Relaxed structures: NbTaAl

Superlattices of NbTaAl and NbTaGa were built with (0001) interfaces. Each has n planes of Al and then n of Ga, and n was varied. Each stands free: its atoms and lattice relaxed, so the two kinds of layer share one in-plane lattice. The two pure crystals are given unstrained, in the same structure.

Nb2Ta2AlGa (P-6m2), 1 + 1 superlattice, relaxed in PBEsol (VASP):
{"group": "P-6m2", "cell": {"a": 4.61, "c": 5.421}, "sites": [["Al", "1c", "1/3", "2/3", 0], ["Ga", "1b", 0, 0, 0.5], ["Nb", "1a", 0, 0, 0], ["Nb", "1d", "1/3", "2/3", 0.5], ["Ta", "2i", "2/3", "1/3", 0.2498]]}

Nb2Ta2AlGa (P-3m1), 2 + 2 superlattice, relaxed in PBEsol (VASP):
{"group": "P-3m1", "cell": {"a": 4.609, "c": 10.851}, "sites": [["Al", "2d", "1/3", "2/3", 0.8791], ["Ga", "2d", "1/3", "2/3", 0.3794], ["Nb", "2d", "1/3", "2/3", 0.1316], ["Nb", "2d", "1/3", "2/3", 0.6297], ["Ta", "1a", 0, 0, 0], ["Ta", "1b", 0, 0, 0.5], ["Ta", "2c", 0, 0, 0.25]]}

NbTaGa (P63/mmc), relaxed in PBEsol (VASP):
{"group": "P6_3/mmc", "cell": {"a": 4.596, "c": 5.41}, "sites": [["Ga", "2d", "1/3", "2/3", 0.75], ["Nb", "2c", "1/3", "2/3", 0.25], ["Ta", "2a", 0, 0, 0]]}
